Relaxed crystal structures

La2CCl (R-3m), relaxed in PBE:
{"group": "R-3m", "cell": {"a": 3.863, "c": 22.084}, "sites": [["La", "6c", 0, 0, 0.2689], ["C", "3a", 0, 0, 0], ["Cl", "3b", 0, 0, 0.5]]}

La2C3 (I-43d), relaxed in PBE:
{"group": "I-43d", "cell": {"a": 8.822}, "sites": [["La", "16c", 0.0524, 0.0524, 0.0524], ["C", "24d", 0.2998, 0, 0.25]]}

La3AlC (Pm-3m), relaxed in PBE:
{"group": "Pm-3m", "cell": {"a": 5.204}, "sites": [["La", "3c", 0, 0.5, 0.5], ["Al", "1a", 0, 0, 0], ["C", "1b", 0.5, 0.5, 0.5]]}

CaLa2C (R-3m), relaxed in PBE:
{"group": "R-3m", "cell": {"a": 3.768, "c": 30.359}, "sites": [["La", "6c", 0, 0, 0.2856], ["C", "3a", 0, 0, 0], ["Ca", "3b", 0, 0, 0.5]]}

Ca5La2C (R-3m), relaxed in PBE:
{"group": "R-3m", "cell": {"a": 3.818, "c": 68.974}, "sites": [["La", "6c", 0, 0, 0.3542], ["C", "3a", 0, 0, 0], ["Ca", "6c", 0, 0, 0.1199], ["Ca", "6c", 0, 0, 0.2601], ["Ca", "3b", 0, 0, 0.5]]}

LaCoC2 (Amm2), relaxed in PBE:
{"group": "Amm2", "cell": {"a": 3.939, "b": 4.56, "c": 6.109}, "sites": [["La", "2a", 0, 0, 0], ["Co", "2b", 0.5, 0, 0.6152], ["C", "4e", 0.5, 0.1507, 0.3073]]}

LaY2C (R-3m), relaxed in PBE:
{"group": "R-3m", "cell": {"a": 3.609, "c": 28.4}, "sites": [["Y", "6c", 0, 0, 0.2858], ["C", "3a", 0, 0, 0], ["La", "3b", 0, 0, 0.5]]}

Ca5La4C (R3m), relaxed in PBE:
{"group": "R3m", "cell": {"a": 3.803, "c": 87.39}, "sites": [["C", "3a", 0, 0, 0], ["La", "3a", 0, 0, 0.0909], ["La", "3a", 0, 0, 0.3171], ["La", "3a", 0, 0, 0.3913], ["La", "3a", 0, 0, 0.6834], ["Ca", "3a", 0, 0, 0.2017], ["Ca", "3a", 0, 0, 0.4982], ["Ca", "3a", 0, 0, 0.609], ["Ca", "3a", 0, 0, 0.7947], ["Ca", "3a", 0, 0, 0.9053]]}

Ca6La3C (R-3m), relaxed in PBE:
{"group": "R-3m", "cell": {"a": 3.803, "c": 88.552}, "sites": [["C", "3a", 0, 0, 0], ["La", "6c", 0, 0, 0.3171], ["La", "3b", 0, 0, 0.5], ["Ca", "6c", 0, 0, 0.0939], ["Ca", "6c", 0, 0, 0.2027], ["Ca", "6c", 0, 0, 0.3907]]}

Ca5La2C (P63/mmc), relaxed in PBE:
{"group": "P6_3/mmc", "cell": {"a": 3.814, "c": 46.256}, "sites": [["C", "2a", 0, 0, 0], ["La", "4f", "1/3", "2/3", 0.0311], ["Ca", "4f", "1/3", "2/3", 0.6097], ["Ca", "4f", "1/3", "2/3", 0.1798], ["Ca", "2d", "1/3", "2/3", 0.75]]}
